Relaxed structures from a DFT study of interstitial O at the metastable form of the coincidence interface of C54 TiSi2(001) with N-terminated TiN(111)

They can include metastable forms and reference structures, such as a clean host or a free molecule. Learned potentials proposed many of the starting structures, and made any amorphous part.

A periodic cell (N76OSi80Ti97), relaxed in r2SCAN with the first 59 atoms held:
254
Lattice="11.873 4.1324 0 2.3153 12.3972 0 0.2345 0.0124 21.0248" pbc="T T T"
Ti 6.356 7.856 17.347
Ti 3.435 8.077 17.347
Ti 5.11 10.427 17.323
Ti 6.681 12.847 17.29
Ti 1.513 0.639 17.364
Ti 5.979 2.877 17.383
Ti 3.102 3.053 17.412
Ti 10.534 5.026 17.408
Ti 7.616 5.262 17.356
Ti 4.733 5.464 17.391
Ti 12.098 7.407 17.391
Ti 9.21 7.651 17.359
Ti 10.799 10.035 17.421
Ti 7.928 10.238 17.39
Ti 2.23 10.663 17.45
Ti 9.538 12.677 17.424
Ti 11.206 15.053 17.409
Ti 1.791 5.681 17.458
Ti 12.423 12.433 17.457
N 4.486 2.087 18.432
N 7.726 6.929 18.438
N 1.609 2.26 18.488
N 6.113 4.529 18.548
N 10.602 6.675 18.456
N 1.984 7.333 18.47
N 6.452 9.472 18.51
N 5.291 12.108 18.544
N 3.703 9.65 18.623
N 10.833 11.763 18.592
N 7.948 11.984 18.611
N 9.711 14.342 18.601
N 14.264 16.41 18.648
N 9.004 4.4 18.669
N 12.093 9.033 18.698
N 9.258 9.31 18.657
N 12.606 14.183 18.709
N 4.814 7.095 19.03
N 3.217 4.712 19.062
Si 6.618 12.36 19.894
Si 4.128 8.533 19.989
Ti 9.077 11.016 20.009
Ti 4.155 11.219 19.973
Si 8.97 5.514 20.142
Si 1.839 1.852 20.22
Ti 4.311 2.91 20.194
Si 4.253 5.746 20.193
Ti 6.744 7.011 20.166
Ti 11.431 7.12 20.215
Si 9.136 8.355 20.225
Si 6.536 9.832 20.239
Si 9.004 14.188 20.235
Ti 11.276 15.274 20.156
Si 6.627 4.293 20.251
Si 11.645 4.557 20.297
Si 11.561 9.672 20.328
Si 11.361 12.067 20.288
Si 13.204 13.62 20.29
Si 1.997 4.238 20.426
Ti 1.834 7.019 20.368
Ti 2.804 9.066 1.209
Si 7.563 11.802 1.211
Ti 5.255 13.246 1.188
Ti 9.948 13.198 1.241
Ti 9.992 4.944 1.293
Ti 5.237 4.992 1.296
Si 5.206 7.71 1.306
Ti 7.592 9.065 1.25
Si 9.976 10.429 1.337
Si 5.222 10.573 1.282
Si 2.777 11.776 1.296
Si 12.355 14.674 1.349
Si 0.561 2.258 1.424
Si 5.279 2.252 1.377
Si 7.569 3.547 1.361
Si 2.895 3.582 1.404
Si 2.926 6.338 1.369
Si 7.689 6.363 1.367
Si 9.956 7.64 1.4
Ti 12.408 9.083 1.457
Si 12.291 11.761 1.508
Si 5.299 6.383 3.448
Ti 5.235 9.114 3.404
Si 2.9 10.479 3.45
Si 7.645 10.492 3.39
Si 5.176 11.842 3.391
Si 9.958 11.809 3.428
Ti 7.601 13.196 3.409
Si 10.015 14.595 3.45
Ti 0.516 0.798 3.472
Si 2.928 2.178 3.455
Si 5.238 3.571 3.455
Si 9.979 3.566 3.509
Ti 7.645 4.945 3.497
Ti 2.881 4.973 3.493
Si 10.06 6.327 3.498
Si 2.825 7.724 3.451
Si 7.621 7.686 3.458
Si 12.353 7.66 3.533
Ti 10.024 9.07 3.486
Ti 12.354 13.242 3.499
Si 12.427 10.478 3.558
Si 6.469 8.436 5.531
Si 8.775 9.759 5.53
Si 4.1 1.51 5.568
Ti 1.743 2.914 5.617
Ti 6.471 2.901 5.575
Si 4.131 4.301 5.57
Si 8.883 4.256 5.632
Si 6.398 5.603 5.618
Ti 8.827 6.987 5.643
Ti 4.062 7.067 5.588
Si 1.743 8.44 5.65
Si 4.029 9.771 5.569
Ti 6.439 11.21 5.558
Ti 11.168 11.153 5.609
Si 4.111 12.592 5.564
Si 8.809 12.551 5.561
Si 11.14 13.875 5.641
Si 1.674 5.606 5.662
Si 11.214 5.609 5.673
Si 11.215 8.408 5.664
Ti 13.56 15.277 5.654
Si 3.975 5.614 7.625
Si 6.458 9.739 7.597
Si 1.767 1.526 7.65
Ti 4.077 2.954 7.718
Ti 6.386 7.04 7.686
Si 8.568 8.439 7.656
Si 11.399 9.757 7.734
Ti 8.914 11.038 7.694
Ti 4.177 11.179 7.67
Si 9.02 13.766 7.652
Si 6.483 4.311 7.833
Si 11.384 4.269 7.829
Si 8.834 5.493 7.823
Ti 1.724 6.983 7.774
Ti 11.191 7.046 7.824
Si 4.151 8.409 7.807
Si 11.225 12.49 7.783
Ti 11.129 15.257 7.804
Si 1.666 4.237 7.925
Si 13.406 13.884 7.867
Si 6.694 12.264 8.006
O 7.526 13.88 8.625
Si 9.772 9.213 9.449
Si 8.007 6.893 9.546
Si 3.241 9.777 9.513
Si 5.652 8.078 9.821
Si 5.725 10.972 9.767
Ti 1.38 0.49 9.9
Ti 4.96 5.434 9.897
Ti 10.38 5.043 10.03
Si 9.4 11.725 10.019
Ti 12.438 12.511 10.046
Ti 5.984 2.827 10.055
Si 3.145 3.132 10.091
Si 1.758 5.778 10.105
Si 12.047 7.439 10.16
Si 11.173 15.071 10.288
N 6.214 9.511 10.771
N 1.635 2.439 10.94
N 3.146 4.768 10.928
N 4.89 7.123 11.108
N 12.34 9.013 11.065
N 10.853 11.752 11.089
N 5.176 12.072 11.098
N 4.39 2.245 11.157
N 11.821 4.121 11.163
N 8.987 4.222 11.237
N 6.105 4.486 11.18
N 10.734 6.713 11.206
N 7.782 6.918 11.239
N 1.875 7.257 11.168
N 9.407 9.282 11.175
N 3.461 9.689 11.226
N 8.154 11.916 11.229
N 12.435 14.133 11.223
N 9.736 14.371 11.185
Ti 7.878 8.602 12.322
Ti 6.596 11.208 12.329
Ti 8.159 13.587 12.347
Ti 3.042 1.356 12.357
Ti 7.466 3.651 12.443
Ti 9.153 5.971 12.389
Ti 6.249 6.151 12.383
Ti 3.311 6.453 12.362
Ti 10.71 8.352 12.422
Ti 4.906 8.792 12.379
Ti 2.007 8.985 12.387
Ti 12.239 10.75 12.427
Ti 3.632 11.391 12.358
Ti 12.752 15.744 12.44
Ti 4.605 3.829 12.487
Ti 1.743 4.031 12.517
Ti 12.018 5.727 12.478
Ti 9.479 10.95 12.469
Ti 10.973 13.371 12.489
N 1.518 0.66 13.632
N 5.983 2.86 13.647
N 3.104 3.054 13.649
N 4.714 5.492 13.635
N 1.834 5.687 13.649
N 9.215 7.647 13.623
N 6.337 7.862 13.586
N 3.428 8.061 13.626
N 7.931 10.232 13.61
N 5.064 10.445 13.585
N 6.685 12.848 13.609
N 10.515 5.029 13.662
N 7.634 5.265 13.666
N 12.12 7.429 13.661
N 10.826 10.012 13.697
N 2.19 10.645 13.667
N 12.409 12.401 13.667
N 9.54 12.643 13.685
N 11.19 15.037 13.698
Ti 7.705 6.918 14.846
Ti 8.058 11.903 14.836
Ti 5.167 12.099 14.826
Ti 4.476 2.158 14.869
Ti 1.621 2.351 14.898
Ti 9.012 4.302 14.9
Ti 6.106 4.529 14.928
Ti 3.236 4.746 14.915
Ti 10.628 6.704 14.899
Ti 4.839 7.106 14.856
Ti 1.951 7.305 14.924
Ti 12.216 9.089 14.915
Ti 9.325 9.314 14.879
Ti 6.445 9.507 14.866
Ti 3.57 9.718 14.87
Ti 12.573 14.063 14.93
Ti 9.679 14.318 14.919
Ti 14.189 16.461 14.924
Ti 10.949 11.688 14.964
N 2.991 1.402 16.102
N 7.506 3.58 16.144
N 12.004 5.738 16.137
N 9.122 5.974 16.134
N 6.208 6.184 16.134
N 10.717 8.385 16.146
N 7.821 8.578 16.104
N 4.957 8.768 16.09
N 6.571 11.17 16.068
N 3.704 11.371 16.139
N 8.179 13.592 16.107
N 4.597 3.809 16.153
N 1.733 4.019 16.161
N 3.333 6.391 16.17
N 2.068 8.993 16.165
N 12.325 10.752 16.198
N 9.421 10.986 16.17
N 11.055 13.376 16.177
N 12.707 15.738 16.171

A periodic cell (N76OSi80Ti97), relaxed in r2SCAN with the first 59 atoms held:
254
Lattice="11.873 4.1324 0 2.3153 12.3972 0 0.2345 0.0124 21.0248" pbc="T T T"
Ti 6.356 7.856 17.347
Ti 3.435 8.077 17.347
Ti 5.11 10.427 17.323
Ti 6.681 12.847 17.29
Ti 1.513 0.639 17.364
Ti 5.979 2.877 17.383
Ti 3.102 3.053 17.412
Ti 10.534 5.026 17.408
Ti 7.616 5.262 17.356
Ti 4.733 5.464 17.391
Ti 12.098 7.407 17.391
Ti 9.21 7.651 17.359
Ti 10.799 10.035 17.421
Ti 7.928 10.238 17.39
Ti 2.23 10.663 17.45
Ti 9.538 12.677 17.424
Ti 11.206 15.053 17.409
Ti 1.791 5.681 17.458
Ti 12.423 12.433 17.457
N 4.486 2.087 18.432
N 7.726 6.929 18.438
N 1.609 2.26 18.488
N 6.113 4.529 18.548
N 10.602 6.675 18.456
N 1.984 7.333 18.47
N 6.452 9.472 18.51
N 5.291 12.108 18.544
N 3.703 9.65 18.623
N 10.833 11.763 18.592
N 7.948 11.984 18.611
N 9.711 14.342 18.601
N 14.264 16.41 18.648
N 9.004 4.4 18.669
N 12.093 9.033 18.698
N 9.258 9.31 18.657
N 12.606 14.183 18.709
N 4.814 7.095 19.03
N 3.217 4.712 19.062
Si 6.618 12.36 19.894
Si 4.128 8.533 19.989
Ti 9.077 11.016 20.009
Ti 4.155 11.219 19.973
Si 8.97 5.514 20.142
Si 1.839 1.852 20.22
Ti 4.311 2.91 20.194
Si 4.253 5.746 20.193
Ti 6.744 7.011 20.166
Ti 11.431 7.12 20.215
Si 9.136 8.355 20.225
Si 6.536 9.832 20.239
Si 9.004 14.188 20.235
Ti 11.276 15.274 20.156
Si 6.627 4.293 20.251
Si 11.645 4.557 20.297
Si 11.561 9.672 20.328
Si 11.361 12.067 20.288
Si 13.204 13.62 20.29
Si 1.997 4.238 20.426
Ti 1.834 7.019 20.368
Ti 2.801 9.074 1.205
Ti 7.594 9.074 1.249
Si 7.566 11.812 1.216
Ti 9.95 13.205 1.249
Ti 5.257 13.256 1.186
Ti 5.238 5.001 1.297
Ti 9.992 4.958 1.292
Si 5.204 7.717 1.306
Si 9.979 10.441 1.347
Si 5.218 10.584 1.276
Si 2.781 11.788 1.29
Si 12.351 14.691 1.337
Si 0.557 2.272 1.425
Si 5.278 2.256 1.382
Si 2.896 3.592 1.407
Si 7.57 3.56 1.358
Si 2.925 6.343 1.371
Si 7.69 6.377 1.369
Si 9.956 7.657 1.404
Ti 12.406 9.094 1.46
Si 12.291 11.76 1.511
Si 2.823 7.734 3.441
Ti 5.232 9.129 3.397
Si 2.885 10.495 3.434
Si 7.651 10.504 3.388
Si 5.17 11.862 3.381
Ti 7.594 13.207 3.422
Si 10.002 14.618 3.444
Ti 0.498 0.812 3.465
Si 2.91 2.188 3.454
Si 5.236 3.583 3.457
Si 9.967 3.583 3.503
Ti 2.869 4.981 3.502
Ti 7.637 4.963 3.492
Si 10.047 6.344 3.502
Si 5.297 6.393 3.456
Si 7.613 7.706 3.464
Si 12.343 7.674 3.539
Ti 10.008 9.087 3.499
Si 9.944 11.821 3.471
Ti 12.339 13.265 3.474
Si 12.403 10.498 3.574
Si 6.459 8.451 5.532
Si 4.021 9.78 5.544
Ti 6.419 11.21 5.522
Si 4.091 12.597 5.547
Si 4.094 1.52 5.576
Ti 1.742 2.933 5.625
Ti 6.46 2.921 5.575
Si 4.14 4.304 5.577
Si 8.872 4.29 5.625
Si 6.399 5.617 5.626
Ti 8.826 7.029 5.649
Ti 4.05 7.074 5.593
Si 1.722 8.484 5.583
Si 8.771 9.827 5.557
Si 8.824 12.62 5.627
Si 11.116 13.928 5.617
Ti 13.556 15.315 5.646
Si 1.649 5.608 5.665
Si 11.216 5.646 5.68
Si 11.223 8.438 5.657
Ti 11.167 11.19 5.679
Si 3.968 5.607 7.636
Si 8.489 8.502 7.64
Si 6.4 9.811 7.596
Ti 4.104 11.163 7.64
Si 1.802 1.52 7.653
Ti 4.091 2.936 7.714
Ti 1.745 7.082 7.652
Ti 6.365 7.059 7.683
Si 10.978 12.727 7.746
Si 11.369 4.294 7.822
Si 8.835 5.548 7.827
Ti 11.193 7.114 7.829
Si 4.127 8.437 7.804
Si 11.331 9.793 7.841
Ti 8.786 11.124 7.769
Si 6.476 12.567 7.786
Si 13.393 13.881 7.83
Si 8.72 13.953 7.792
Ti 11.135 15.32 7.799
Si 6.488 4.303 7.851
Si 1.758 4.195 7.968
O 12.338 10.654 9.127
Si 8.013 6.955 9.54
Si 9.62 9.266 9.477
Si 3.203 9.789 9.515
Si 5.822 11.007 9.693
Si 5.642 8.099 9.817
Ti 4.963 5.442 9.912
Ti 3.738 12.835 9.876
Ti 10.386 5.04 10.032
Si 9.417 11.859 10.044
Ti 12.385 12.531 9.956
Ti 6.022 2.837 10.063
Si 3.196 3.089 10.081
Si 1.698 5.673 10.108
Si 12.054 7.399 10.182
Si 11.188 15.074 10.287
N 6.22 9.52 10.769
N 1.658 2.411 10.93
N 3.165 4.73 10.948
N 4.898 7.124 11.104
N 1.886 7.201 11.071
N 12.333 8.953 11.114
N 10.835 11.773 11.136
N 5.206 12.064 11.073
N 4.43 2.216 11.155
N 11.834 4.118 11.152
N 8.997 4.221 11.238
N 6.113 4.489 11.187
N 10.733 6.698 11.214
N 7.789 6.916 11.238
N 9.399 9.282 11.21
N 3.468 9.68 11.22
N 8.151 11.92 11.243
N 12.436 14.131 11.231
N 9.749 14.364 11.189
Ti 7.866 8.591 12.339
Ti 6.595 11.197 12.319
Ti 3.646 11.38 12.345
Ti 3.054 1.348 12.351
Ti 7.479 3.649 12.449
Ti 9.154 5.964 12.391
Ti 6.257 6.151 12.381
Ti 3.323 6.426 12.355
Ti 10.716 8.343 12.426
Ti 4.909 8.789 12.369
Ti 2.007 8.959 12.351
Ti 12.247 10.753 12.407
Ti 8.163 13.589 12.362
Ti 12.761 15.733 12.44
Ti 4.609 3.826 12.485
Ti 1.766 4.013 12.521
Ti 12.027 5.713 12.479
Ti 9.472 10.945 12.474
Ti 10.981 13.374 12.494
N 1.524 0.65 13.628
N 4.721 5.483 13.637
N 1.837 5.68 13.642
N 9.217 7.643 13.629
N 6.334 7.857 13.589
N 3.424 8.054 13.608
N 7.933 10.229 13.613
N 5.066 10.439 13.581
N 6.69 12.842 13.612
N 5.992 2.858 13.654
N 3.116 3.041 13.654
N 10.521 5.023 13.659
N 7.637 5.263 13.669
N 12.126 7.42 13.662
N 10.833 10.008 13.69
N 2.197 10.632 13.651
N 12.418 12.393 13.653
N 9.546 12.643 13.691
N 11.197 15.037 13.703
Ti 4.836 7.107 14.846
Ti 8.06 11.9 14.842
Ti 5.17 12.095 14.822
Ti 4.482 2.154 14.871
Ti 1.625 2.345 14.898
Ti 9.018 4.299 14.903
Ti 6.107 4.528 14.927
Ti 3.237 4.742 14.917
Ti 10.629 6.696 14.902
Ti 7.707 6.914 14.85
Ti 1.955 7.302 14.919
Ti 12.22 9.083 14.913
Ti 9.33 9.311 14.882
Ti 6.449 9.507 14.864
Ti 3.57 9.713 14.863
Ti 12.578 14.055 14.92
Ti 9.685 14.316 14.928
Ti 14.194 16.455 14.923
Ti 10.957 11.682 14.957
N 2.994 1.398 16.102
N 7.507 3.581 16.145
N 12.006 5.734 16.136
N 9.123 5.973 16.136
N 6.206 6.184 16.133
N 10.72 8.382 16.146
N 7.822 8.577 16.104
N 4.957 8.766 16.088
N 6.572 11.168 16.07
N 3.707 11.367 16.137
N 8.183 13.591 16.109
N 4.599 3.807 16.153
N 1.734 4.016 16.161
N 3.334 6.39 16.168
N 2.07 8.99 16.161
N 12.327 10.748 16.196
N 9.425 10.985 16.171
N 11.059 13.373 16.176
N 12.71 15.733 16.17

A periodic cell (N76OSi80Ti97), relaxed in r2SCAN with the first 59 atoms held:
254
Lattice="11.873 4.1324 0 2.3153 12.3972 0 0.2345 0.0124 21.0248" pbc="T T T"
Ti 6.356 7.856 17.347
Ti 3.435 8.077 17.347
Ti 5.11 10.427 17.323
Ti 6.681 12.847 17.29
Ti 1.513 0.639 17.364
Ti 5.979 2.877 17.383
Ti 3.102 3.053 17.412
Ti 10.534 5.026 17.408
Ti 7.616 5.262 17.356
Ti 4.733 5.464 17.391
Ti 12.098 7.407 17.391
Ti 9.21 7.651 17.359
Ti 10.799 10.035 17.421
Ti 7.928 10.238 17.39
Ti 2.23 10.663 17.45
Ti 9.538 12.677 17.424
Ti 11.206 15.053 17.409
Ti 1.791 5.681 17.458
Ti 12.423 12.433 17.457
N 4.486 2.087 18.432
N 7.726 6.929 18.438
N 1.609 2.26 18.488
N 6.113 4.529 18.548
N 10.602 6.675 18.456
N 1.984 7.333 18.47
N 6.452 9.472 18.51
N 5.291 12.108 18.544
N 3.703 9.65 18.623
N 10.833 11.763 18.592
N 7.948 11.984 18.611
N 9.711 14.342 18.601
N 14.264 16.41 18.648
N 9.004 4.4 18.669
N 12.093 9.033 18.698
N 9.258 9.31 18.657
N 12.606 14.183 18.709
N 4.814 7.095 19.03
N 3.217 4.712 19.062
Si 6.618 12.36 19.894
Si 4.128 8.533 19.989
Ti 9.077 11.016 20.009
Ti 4.155 11.219 19.973
Si 8.97 5.514 20.142
Si 1.839 1.852 20.22
Ti 4.311 2.91 20.194
Si 4.253 5.746 20.193
Ti 6.744 7.011 20.166
Ti 11.431 7.12 20.215
Si 9.136 8.355 20.225
Si 6.536 9.832 20.239
Si 9.004 14.188 20.235
Ti 11.276 15.274 20.156
Si 6.627 4.293 20.251
Si 11.645 4.557 20.297
Si 11.561 9.672 20.328
Si 11.361 12.067 20.288
Si 13.204 13.62 20.29
Si 1.997 4.238 20.426
Ti 1.834 7.019 20.368
Ti 2.792 9.046 1.207
Ti 7.581 9.047 1.246
Si 7.551 11.793 1.213
Ti 5.241 13.23 1.19
Ti 9.934 13.18 1.245
Ti 9.979 4.925 1.292
Ti 5.225 4.97 1.299
Si 5.194 7.69 1.306
Si 9.971 10.415 1.348
Si 5.207 10.556 1.278
Si 2.764 11.756 1.288
Si 0.549 2.25 1.428
Si 5.268 2.229 1.387
Si 7.555 3.522 1.366
Si 2.883 3.563 1.407
Si 2.912 6.317 1.375
Si 7.675 6.345 1.368
Si 9.946 7.625 1.401
Si 12.34 14.652 1.351
Ti 12.394 9.065 1.46
Si 12.278 11.741 1.51
Ti 5.221 9.093 3.4
Si 2.878 10.454 3.442
Si 7.619 10.475 3.379
Si 5.155 11.824 3.386
Si 9.926 11.799 3.449
Ti 7.579 13.177 3.431
Ti 0.489 0.775 3.461
Si 2.895 2.159 3.461
Si 5.226 3.545 3.469
Si 9.961 3.539 3.505
Ti 2.863 4.949 3.502
Ti 7.629 4.923 3.497
Si 10.04 6.306 3.493
Si 5.287 6.357 3.455
Si 12.323 7.645 3.546
Si 2.811 7.702 3.453
Si 7.608 7.672 3.453
Ti 10.004 9.054 3.496
Ti 12.331 13.218 3.503
Si 9.997 14.577 3.463
Si 12.402 10.458 3.563
Si 6.45 8.397 5.528
Si 8.754 9.829 5.502
Ti 6.397 11.155 5.537
Si 4.064 12.539 5.548
Si 4.062 1.476 5.581
Ti 1.696 2.884 5.634
Ti 6.433 2.853 5.608
Si 8.848 4.191 5.627
Si 4.096 4.254 5.588
Si 6.373 5.551 5.619
Ti 4.048 7.028 5.595
Ti 8.793 6.952 5.618
Si 1.705 8.392 5.646
Si 3.993 9.716 5.551
Ti 11.141 11.133 5.622
Si 8.815 12.571 5.632
Ti 13.54 15.236 5.646
Si 1.646 5.576 5.658
Si 11.193 5.574 5.667
Si 11.155 8.405 5.704
Si 11.086 13.824 5.657
Si 8.497 8.496 7.534
Si 1.768 1.465 7.64
Si 3.946 5.566 7.636
Si 6.377 9.743 7.618
Ti 4.093 11.113 7.642
Ti 4.063 2.894 7.723
Ti 6.365 7.003 7.675
Ti 8.745 11.095 7.75
Si 11.342 4.216 7.816
Si 8.814 5.415 7.807
Ti 1.686 6.949 7.765
Ti 11.124 6.987 7.805
Si 4.119 8.351 7.83
Si 11.329 9.787 7.81
Si 6.445 12.541 7.785
Si 11.143 12.484 7.778
Si 13.395 13.83 7.849
Ti 11.12 15.211 7.811
Si 1.648 4.21 7.923
Si 6.474 4.257 7.852
Si 8.714 13.847 7.877
O 9.307 7.938 9.113
Si 3.223 9.74 9.52
Si 7.988 6.806 9.55
Si 9.607 9.598 9.555
Si 5.827 10.99 9.7
Si 5.683 8.082 9.811
Ti 4.952 5.44 9.91
Ti 3.749 12.812 9.868
Ti 10.409 4.992 10.03
Si 9.346 12.092 10.005
Ti 12.429 12.52 10.024
Ti 6.023 2.821 10.065
Si 3.203 3.088 10.081
Si 1.761 5.764 10.094
Si 12.125 7.394 10.147
Si 11.189 15.069 10.294
N 6.243 9.512 10.776
N 1.675 2.411 10.927
N 3.158 4.749 10.919
N 12.343 8.996 11.04
N 4.905 7.129 11.101
N 10.821 11.816 11.061
N 5.212 12.058 11.075
N 4.427 2.225 11.168
N 11.846 4.113 11.156
N 9 4.216 11.242
N 6.115 4.494 11.181
N 10.753 6.716 11.153
N 7.784 6.917 11.237
N 1.87 7.249 11.156
N 9.398 9.368 11.241
N 3.474 9.682 11.23
N 12.449 14.135 11.227
N 9.755 14.364 11.214
N 8.132 11.97 11.254
Ti 7.87 8.608 12.325
Ti 6.601 11.218 12.328
Ti 3.652 11.389 12.348
Ti 3.045 1.356 12.354
Ti 7.474 3.663 12.447
Ti 9.172 5.979 12.372
Ti 6.259 6.16 12.383
Ti 3.314 6.452 12.353
Ti 10.723 8.351 12.393
Ti 4.914 8.788 12.371
Ti 2.014 8.98 12.377
Ti 12.233 10.764 12.415
Ti 8.157 13.619 12.393
Ti 12.763 15.741 12.447
Ti 4.606 3.844 12.48
Ti 1.753 4.035 12.505
Ti 12.025 5.726 12.463
Ti 9.476 10.997 12.45
Ti 10.992 13.388 12.512
N 1.522 0.659 13.627
N 3.106 3.058 13.646
N 4.716 5.495 13.636
N 1.831 5.69 13.639
N 12.121 7.434 13.646
N 9.224 7.654 13.611
N 6.343 7.867 13.587
N 3.433 8.061 13.623
N 7.939 10.243 13.609
N 5.071 10.445 13.584
N 6.685 12.855 13.619
N 5.989 2.878 13.66
N 10.523 5.034 13.654
N 7.645 5.273 13.664
N 10.824 10.021 13.683
N 2.202 10.644 13.663
N 12.42 12.401 13.668
N 9.548 12.659 13.699
N 11.201 15.049 13.706
Ti 7.714 6.924 14.844
Ti 8.061 11.911 14.845
Ti 5.171 12.105 14.826
Ti 4.476 2.165 14.872
Ti 1.618 2.354 14.888
Ti 9.02 4.308 14.9
Ti 6.107 4.533 14.932
Ti 3.237 4.749 14.915
Ti 10.631 6.71 14.891
Ti 4.846 7.111 14.854
Ti 1.954 7.305 14.919
Ti 12.218 9.089 14.909
Ti 9.332 9.322 14.866
Ti 6.447 9.511 14.868
Ti 3.575 9.72 14.869
Ti 12.582 14.063 14.933
Ti 9.688 14.324 14.927
Ti 14.196 16.465 14.921
Ti 10.953 11.693 14.968
N 2.99 1.405 16.101
N 7.51 3.587 16.147
N 12.004 5.741 16.134
N 9.126 5.977 16.133
N 6.212 6.188 16.134
N 10.718 8.387 16.142
N 7.826 8.581 16.102
N 4.959 8.769 16.09
N 6.572 11.173 16.069
N 3.705 11.372 16.138
N 8.181 13.599 16.111
N 4.598 3.813 16.154
N 1.732 4.02 16.157
N 3.335 6.392 16.169
N 2.072 8.992 16.165
N 12.327 10.75 16.195
N 9.423 10.987 16.171
N 11.059 13.378 16.18
N 12.711 15.74 16.17
